Relaxed surfaces of Cu2GaAlSe2S2 (C2)

Miller indices refer to the conventional cell with roughly a = 7.8 Å, b = 10.9 Å, c = 5.5 Å, beta = 134.9°. A slab's termination, or an adsorbate's site, needn't be the most stable one. Unless it was free, the lattice is the bulk crystal's, which may come from another functional.

A (11-1) slab (3 Al, 6 Cu, 3 Ga, 6 S and 6 Se atoms), relaxed in r2SCAN+rVV10 with the first 8 atoms held:
24
Lattice="5.4157 0 0 -2.7058 6.0246 0 0 0 27.9876" pbc="T T F"
S 4.066 0.452 11.925
Ga 0 4.698 12.502
Se 1.39 2.844 13.106
Al -0.002 0.995 13.677
S -1.36 5.286 14.277
Cu 2.706 3.595 14.993
Se 4.022 1.63 15.505
Cu -0.002 5.71 16.063
S 4.043 2.888 7.169
Se 1.445 5.247 7.992
Ga 3.085 1.274 8.291
Al 0.016 3.507 8.774
S 1.253 1.692 9.521
Cu 2.543 5.976 10.02
Se -1.373 4.131 10.635
Cu 2.739 2.169 11.18
S 1.369 4.038 16.782
Ga 0.024 2.26 17.333
Se 1.347 0.347 17.959
Al 2.589 4.571 18.661
S 3.968 2.759 19.067
Cu 3.123 0.637 19.464
Cu 0.024 3.972 20.049
Se 1.73 5.228 20.764

A (110) slab (3 Al, 6 Cu, 3 Ga, 6 S and 6 Se atoms), relaxed in r2SCAN+rVV10 with the first 10 atoms held:
24
Lattice="5.4408 0 0 2.7183 6.0189 0 0 0 28.1407" pbc="T T F"
Se 4.093 3.176 11.397
Cu 2.716 5.093 11.907
S 1.399 0.744 12.587
Cu 5.437 2.409 13.259
Se 6.78 4.361 13.75
Al 2.716 0.211 14.366
S 4.033 1.958 14.996
Ga 2.714 3.753 15.613
Se 4.089 5.612 16.234
Cu 5.435 1.51 16.743
S 4.409 4.487 7.557
Cu 2.845 3.138 8.008
Cu 2.933 5.609 8.785
Se 1.222 1.853 8.904
Al 5.365 3.826 9.451
S 6.702 5.533 10.21
Ga 2.688 1.351 10.77
S 6.846 3.181 17.425
Cu 5.414 4.814 18.119
Se 3.995 0.804 18.553
Al 2.684 2.731 19.28
Ga 0.403 0.367 19.931
S 4.084 4.378 19.916
Se 1.385 2.069 21.123

A (120) slab (6 Al, 12 Cu, 6 Ga, 12 S and 12 Se atoms), relaxed in r2SCAN+rVV10 with the first 16 atoms held:
48
Lattice="5.4408 0 0 -0.0082 15.261 0 0 0 23.9031" pbc="T T F"
Cu 2.716 5.939 10.885
Al 2.712 13.505 10.95
S 4.038 0.101 10.994
Ga 2.718 2 11.01
Se 4.093 3.96 11.01
S 4.118 7.739 11.001
Se 4.058 11.538 10.958
Cu 2.714 9.531 11.11
Cu 5.439 0.231 12.793
S 1.399 2.03 12.909
Se 1.339 5.829 12.866
Al 5.435 7.797 12.858
S 1.311 9.653 12.902
Ga 5.433 11.552 12.918
Se 1.367 13.512 12.917
Cu 5.437 3.822 13.018
Se 4.231 0.093 6.732
S 4.061 11.591 7.03
S 4.221 3.96 7.097
Se 4.123 7.746 7.071
Cu 3.27 2.025 7.635
Ga 3.171 13.586 7.701
Cu 3.065 5.695 7.815
Al 3.165 9.732 7.807
Al 5.376 3.906 8.949
Cu 5.377 11.71 8.914
Cu 5.093 0.06 8.959
Se 1.327 1.923 9.043
S 1.304 5.766 9.12
Ga 5.424 7.591 9.091
S 1.386 13.506 9.104
Se 1.277 9.684 9.159
Se 3.971 0.092 14.723
Al 2.697 2.181 14.785
S 4.008 3.982 14.773
Se 4.05 7.886 14.812
S 4.136 11.515 14.817
Ga 2.651 5.899 14.928
Cu 2.332 9.722 14.951
Cu 2.668 13.275 14.981
Ga 0.399 0.064 16.125
Cu 0.348 4.067 16.074
Al 0.511 11.461 16.146
Cu 0.516 7.779 16.244
Se 1.42 2.056 16.808
S 1.464 5.836 16.786
S 1.343 13.434 16.847
Se 1.511 9.707 17.183

A (12-1) slab (6 Al, 12 Cu, 6 Ga, 12 S and 12 Se atoms), relaxed in r2SCAN+rVV10 with the first 16 atoms held:
48
Lattice="5.4157 0 0 0.0082 15.2966 0 0 0 23.9255" pbc="T T F"
Cu 0.006 11.271 10.894
S 1.35 1.852 10.977
Al 0.002 3.687 10.959
Se 1.394 5.621 11.004
Ga 0.004 7.571 11.019
S 1.364 9.44 11.036
Se 1.324 13.292 10.982
Cu 0 0.022 11.12
Cu 2.708 1.687 12.806
Se 4.026 3.708 12.894
S 4.06 7.565 12.889
Al 2.712 9.4 12.871
Se 4.104 11.334 12.916
Ga 2.714 13.284 12.931
S 4.074 15.154 12.948
Cu 2.71 5.735 13.032
Se 1.484 1.895 6.931
S 1.428 5.606 6.866
Se 1.393 9.449 6.89
S 1.434 13.195 7.248
Cu 0.537 15.188 7.629
Cu 0.351 3.827 7.727
Al 0.553 7.376 7.69
Ga 0.423 11.325 7.949
Cu 2.501 5.555 8.847
Ga 2.603 1.92 8.972
Cu 2.529 9.546 9.044
S 4.036 3.779 9.145
Se 4.043 7.565 9.055
S 3.949 11.365 9.145
Al 2.757 13.36 9.07
Se 4.105 15.274 9.101
Se 1.402 1.667 14.816
Ga 0.05 3.583 14.822
S 1.244 5.623 14.771
Se 1.309 9.411 14.806
S 1.335 13.247 14.784
Cu 5.215 7.413 14.887
Al 5.311 15.055 14.921
Cu 5.269 11.486 15.061
Al 3.163 5.664 15.872
Cu 3.097 13.187 16.186
Cu 3.256 1.789 16.27
Ga 3.179 9.579 16.272
S 4.112 3.823 16.643
Se 4.071 7.499 17.025
S 4.114 11.381 16.992
Se 4.24 15.1 16.972

A (001) slab (3 Al, 6 Cu, 3 Ga, 6 S and 6 Se atoms), relaxed in r2SCAN+rVV10 with the first 8 atoms held:
24
Lattice="6.6043 0 0 -2.146 6.2459 0 0 0 23.7803" pbc="T T F"
Ga 6.504 0.05 10.925
Se -0.088 2.444 10.94
Cu 2.244 3.091 10.925
Se 2.098 5.506 10.91
Al 3.128 0.092 12.845
Cu 5.282 3.268 12.845
S -1.153 5.545 12.818
S 3.184 2.368 12.871
Se 2.133 5.617 6.685
Se -0.158 2.462 7.018
Cu 6.2 0.187 7.685
Ga 1.842 3.57 7.665
Cu 1.088 6.198 8.767
S 3.216 2.339 8.997
Al 5.328 3.194 8.98
S -1.128 5.478 9.082
Se -0.151 2.262 14.761
Ga 2.062 3.15 14.752
Se 2.176 5.545 14.753
Cu -1.98 5.999 14.922
Al 5.045 3.575 16.122
Cu 2.717 0.277 16.19
S 3.162 2.471 16.623
S -1.221 5.524 16.994

A (20-1) slab (3 Al, 6 Cu, 3 Ga, 6 S and 6 Se atoms), relaxed in r2SCAN+rVV10 with the first 8 atoms held:
24
Lattice="6.606 0 0 -2.1421 6.249 0 0 0 23.8025" pbc="T T F"
Ga 6.526 0.079 10.94
S 2.1 0.849 10.907
Cu 2.267 3.121 10.94
S 4.363 4.016 10.973
Se 1.042 4.025 12.822
Cu 3.085 0.188 12.859
Se 5.399 0.877 12.896
Al 5.391 3.26 12.859
S 4.388 3.955 6.803
S 2.195 0.849 7.158
Ga 2.596 3.036 7.633
Cu -1.867 5.979 7.575
Cu 5.084 3.373 8.872
Al 3.151 0.065 9.028
Se 5.385 0.913 9.003
Se 0.924 3.935 9.043
S 4.295 4.046 14.682
S 2.041 0.857 14.79
Ga 2.15 3.157 14.795
Cu 6.345 0.124 15.044
Cu -0.957 3.005 16.075
Al 1.546 6.232 16.052
Se 1.113 4.015 16.761
Se 5.47 0.934 17.118

A (11-1) slab (3 Al, 6 Cu, 3 Ga, 6 S and 6 Se atoms), relaxed in r2SCAN+rVV10 with the first 8 atoms held:
24
Lattice="5.4157 0 0 -2.7058 6.0246 0 0 0 27.9875" pbc="T T F"
Cu 2.706 3.595 11.925
Se 4.022 1.63 12.437
Cu -0.002 5.71 12.995
S 1.356 4.019 13.711
Ga -0.004 2.241 14.288
Se 1.385 0.387 14.892
Al 2.704 4.563 15.463
S 4.052 2.829 16.063
Se -1.001 4.049 7.202
Cu 2.756 5.367 7.901
Cu 3.113 2.606 8.502
S 3.988 0.512 8.915
Ga -0.124 4.685 9.322
Se 1.354 2.878 10.031
Al 0.017 0.979 10.626
S -1.352 5.271 11.213
Cu 2.746 1.107 16.834
Se 1.326 5.136 17.311
Cu -0.204 3.304 17.985
S 1.246 1.582 18.46
Ga 2.716 5.741 19.207
Al 3.123 1.964 19.59
Se -1.275 4.02 20.005
S 4.031 0.416 20.802

A (130) slab (4 Al, 8 Cu, 4 Ga, 8 S and 8 Se atoms), relaxed in r2SCAN+rVV10 with the first 12 atoms held:
32
Lattice="5.4408 0 0 2.7143 9.741 0 0 0 25.5517" pbc="T T F"
Cu 5.439 0.933 10.541
Se 4.089 8.757 11.051
Ga 2.714 6.836 11.435
S 4.033 4.97 11.791
Al 2.716 3.141 12.111
Se 4.062 1.214 12.505
Cu 5.433 9.016 13.047
S 6.836 7.237 13.291
Cu 5.435 5.45 13.53
Se 1.371 3.533 14.039
Ga 5.437 1.611 14.424
S 4.029 9.487 14.78
S 4.353 7.985 7.128
Se 4.239 4.184 7.611
Cu 2.855 9.301 7.859
Cu 3.259 6.284 8.086
S 3.95 0.5 8.854
Ga 3.133 2.642 8.853
Al 5.369 8.333 9.051
Se 6.771 6.406 9.509
Cu 5.127 4.522 9.816
S 1.381 2.786 10.289
Al 2.658 7.726 15.147
Se 3.954 5.69 15.449
Cu 2.679 3.696 16.121
S 4.14 1.935 16.289
Cu 2.375 0.229 16.752
Ga 5.807 5.962 16.859
Se 6.787 8.062 17.102
Al 5.938 2.149 17.659
S 1.328 4.242 17.891
Se 1.497 0.591 18.895

A (100) slab (4 Al, 8 Cu, 4 Ga, 8 S and 8 Se atoms), relaxed in r2SCAN+rVV10:
32
Lattice="5.4408 0 0 0 10.7508 0 0 0 25.0447" pbc="T T F"
Se 1.222 1.399 6.897
S 4.276 4.341 6.9
Al 5.382 3.002 8.138
Cu 2.848 4.58 8.455
Ga 2.393 0.695 8.687
Cu 5.342 8.503 9.573
Se 3.883 6.796 9.66
Se 4.254 1.491 9.801
S 1.241 4.054 9.787
S 1.626 9.668 9.933
Cu 2.731 2.881 11.033
Ga 5.424 5.5 11.039
Cu 5.431 10.666 11.231
Al 2.833 8.252 11.254
S 4.075 4.162 12.398
Se 1.381 1.492 12.528
Se 1.329 6.867 12.517
S 4.076 9.537 12.647
Al 5.318 2.876 13.79
Cu 2.72 5.29 13.814
Ga 2.726 0.125 14.006
Cu 5.42 8.257 14.012
S 1.084 4.292 15.112
Se 3.897 6.866 15.244
S 1.469 9.43 15.257
Se 4.268 1.421 15.385
Cu 2.809 3.127 15.472
Ga 0.317 6.07 16.358
Cu 5.303 9.955 16.589
Al 2.769 8.378 16.906
Se 1.488 6.774 18.147
S 3.875 9.717 18.145

A (010) slab (6 Al, 12 Cu, 6 Ga, 12 S and 12 Se atoms), relaxed in r2SCAN+rVV10 with the first 20 atoms held:
48
Lattice="5.4157 0 0 0.0082 10.8815 0 0 0 30.2662" pbc="T T F"
Ga 2.71 2.72 12.445
Ga 2.714 8.161 12.445
Cu 0 0 12.587
Cu 0.004 5.441 12.587
S 1.35 1.402 13.772
S 4.07 4.039 13.772
S 1.354 6.843 13.772
S 4.074 9.479 13.772
Cu 2.708 0 14.957
Al 0.002 2.72 15.048
Cu 2.712 5.441 14.957
Al 0.006 8.161 15.048
Se 4.026 1.376 16.44
Se 1.394 4.065 16.44
Se 4.03 6.817 16.44
Se 1.398 9.506 16.44
Ga 0 0 17.821
Ga 0.004 5.441 17.821
Cu 2.71 2.72 17.962
Cu 2.714 8.161 17.962
Ga 4.585 0.956 7.034
Cu 2.912 2.612 8.071
S 4.195 4.299 8.307
S 1.292 6.605 8.285
Cu 2.692 8.2 8.273
S 1.318 1.215 8.421
S 4.176 9.722 8.456
Cu 5.382 2.756 9.497
Al 2.714 5.433 9.547
Cu 0.067 8.084 9.476
Al 2.691 10.846 9.724
Se 4.106 1.346 11.102
Se 1.329 4.1 11.069
Se 4.098 6.775 11.068
Se 1.283 9.509 11.115
S 1.212 6.874 19.111
S 4.153 9.492 19.093
S 1.507 1.2 19.204
S 3.887 4.267 19.212
Al 2.557 5.71 20.438
Cu 5.392 8.201 20.506
Al 2.855 10.707 20.456
Cu 0.566 2.266 20.941
Ga 3.92 3.369 21.612
Se 3.583 7.363 21.882
Se 1.78 9.044 21.872
Se 4.213 1.009 22.03
Se 1.609 4.129 22.022

A (010) slab (6 Al, 12 Cu, 6 Ga, 12 S and 12 Se atoms), relaxed in r2SCAN+rVV10 with the first 20 atoms held:
48
Lattice="5.4157 0 0 0.0082 10.8815 0 0 0 30.2662" pbc="T T F"
Ga 2.71 2.72 12.445
Ga 2.714 8.161 12.445
Cu 0 0 12.587
Cu 0.004 5.441 12.587
S 1.35 1.402 13.772
S 4.07 4.039 13.772
S 1.354 6.843 13.772
S 4.074 9.479 13.772
Cu 2.708 0 14.957
Al 0.002 2.72 15.048
Cu 2.712 5.441 14.957
Al 0.006 8.161 15.048
Se 4.026 1.376 16.44
Se 1.394 4.065 16.44
Se 4.03 6.817 16.44
Se 1.398 9.506 16.44
Ga 0 0 17.821
Ga 0.004 5.441 17.821
Cu 2.71 2.72 17.962
Cu 2.714 8.161 17.962
Ga 4.592 0.958 7.024
Cu 2.921 2.612 8.072
S 4.198 4.303 8.302
S 1.297 6.611 8.288
Cu 2.709 8.195 8.273
S 1.324 1.216 8.411
S 4.183 9.726 8.451
Cu 5.378 2.754 9.492
Al 2.715 5.43 9.549
Cu 0.065 8.087 9.478
Al 2.694 10.845 9.719
Se 4.106 1.345 11.097
Se 1.327 4.098 11.064
Se 4.1 6.776 11.065
Se 1.283 9.51 11.109
S 1.221 6.867 19.1
S 4.152 9.497 19.09
S 1.51 1.192 19.18
S 3.91 4.261 19.193
Al 2.558 5.677 20.429
Cu 5.394 8.193 20.494
Al 2.862 10.721 20.466
Cu 0.551 2.255 20.897
Ga 3.983 3.45 21.723
Se 3.579 7.35 21.861
Se 1.782 9.04 21.858
Se 4.211 1.036 22.024
Se 1.562 4.122 21.998

A (11-1) slab (5 Al, 10 Cu, 5 Ga, 10 S and 10 Se atoms), relaxed in r2SCAN+rVV10 with the first 16 atoms held:
40
Lattice="5.4157 0 0 -2.7058 6.0246 0 0 0 37.6966" pbc="T T F"
S -1.36 5.286 14.277
Cu 2.706 3.595 14.993
Se 4.022 1.63 15.505
Cu -0.002 5.71 16.063
S 1.356 4.019 16.779
Ga -0.004 2.241 17.356
Se 1.385 0.387 17.96
Al 2.704 4.563 18.532
S 4.052 2.829 19.131
Cu 2.702 1.138 19.847
Se 1.312 5.198 20.36
Cu -0.006 3.253 20.918
S 1.352 1.563 21.634
Ga 2.702 5.809 22.211
Se -1.324 3.955 22.815
Al 2.7 2.106 23.386
S 4.043 2.879 7.169
Se 1.445 5.238 7.985
Ga 3.084 1.264 8.29
Al 0.019 3.499 8.772
S 1.251 1.681 9.517
Cu 2.54 5.966 10.013
Se -1.376 4.12 10.63
Cu 2.741 2.155 11.175
S 4.064 0.435 11.919
Ga -0.015 4.695 12.502
Se 1.395 2.848 13.098
Al 0.002 0.997 13.672
S 4.049 0.374 23.985
Cu -0.006 4.71 24.707
Se 1.305 2.734 25.208
Cu -0.032 0.801 25.789
S -1.353 5.152 26.488
Ga 2.715 3.374 27.036
Se 4.037 1.464 27.677
Al -0.137 5.683 28.37
S 1.246 3.873 28.772
Cu 0.402 1.75 29.176
Cu 2.717 5.086 29.755
Se 1.713 0.313 30.474

A (001) slab (5 Al, 10 Cu, 5 Ga, 10 S and 10 Se atoms), relaxed in r2SCAN+rVV10 with the first 16 atoms held:
40
Lattice="6.6043 0 0 -2.146 6.2459 0 0 0 31.4598" pbc="T T F"
Al 3.128 0.092 12.845
Cu 5.282 3.268 12.845
S -1.153 5.545 12.818
S 3.184 2.368 12.871
Se -0.141 2.369 14.75
Ga 2.119 3.158 14.764
Se 2.131 5.552 14.779
Cu 4.463 6.199 14.764
Cu 3.043 0.131 16.684
S 3.212 2.408 16.658
Al 5.346 3.2 16.684
S -1.202 5.476 16.71
Ga 6.483 0.021 18.604
Se -0.109 2.415 18.619
Cu 2.223 3.062 18.604
Se 2.077 5.478 18.589
Se 2.126 5.627 6.67
Se -0.18 2.476 7.004
Cu 6.187 0.201 7.679
Ga 1.819 3.583 7.655
Cu 1.07 6.21 8.745
S 3.191 2.352 8.992
Al 5.303 3.208 8.963
S -1.138 5.491 9.073
Ga 6.519 0.061 10.936
Se -0.121 2.455 10.923
Cu 2.219 3.096 10.93
Se 2.102 5.524 10.883
Al 3.138 0.078 20.532
S 3.165 2.351 20.529
S -1.14 5.506 20.493
Cu 5.292 3.213 20.608
Ga 2.066 3.127 22.425
Se 2.178 5.521 22.44
Se -0.135 2.211 22.466
Cu -1.966 5.944 22.595
Al 5.042 3.538 23.791
Cu 2.713 0.244 23.876
S 3.16 2.438 24.295
S -1.222 5.483 24.675

A (110) slab (5 Al, 10 Cu, 5 Ga, 10 S and 10 Se atoms), relaxed in r2SCAN+rVV10 with the first 16 atoms held:
40
Lattice="5.4408 0 0 2.7183 6.0189 0 0 0 37.8141" pbc="T T F"
Al 2.716 0.211 14.366
S 4.033 1.958 14.996
Ga 2.714 3.753 15.613
Se 4.089 5.612 16.234
Cu 5.435 1.51 16.743
S 6.836 3.18 17.424
Cu 5.433 4.846 18.095
Se 4.058 0.779 18.587
Al 2.712 2.647 19.203
S 4.029 4.394 19.833
Ga 5.433 0.171 20.45
Se 1.367 2.03 21.071
Cu 5.431 3.947 21.58
S 6.832 5.617 22.261
Cu 2.71 1.263 22.932
Se 4.054 3.215 23.424
S 4.412 4.481 7.549
Cu 2.855 3.123 8.003
Cu 2.939 5.596 8.787
Se 1.227 1.846 8.902
Al 5.371 3.821 9.441
S 6.703 5.528 10.208
Ga 2.686 1.342 10.775
Se 4.102 3.166 11.387
Cu 2.731 5.082 11.893
S 1.391 0.746 12.592
Cu 5.432 2.414 13.261
Se 6.784 4.363 13.747
Al 2.709 5.084 24.041
S 1.307 0.814 24.665
Ga 5.42 2.601 25.295
Se 6.8 4.461 25.907
Cu 2.694 0.359 26.437
S 4.112 2.028 27.104
Cu 2.678 3.662 27.791
Se 3.975 5.669 28.236
Al 5.393 1.581 28.958
S 6.793 3.228 29.592
Ga 5.831 5.234 29.605
Se 4.091 0.919 30.798
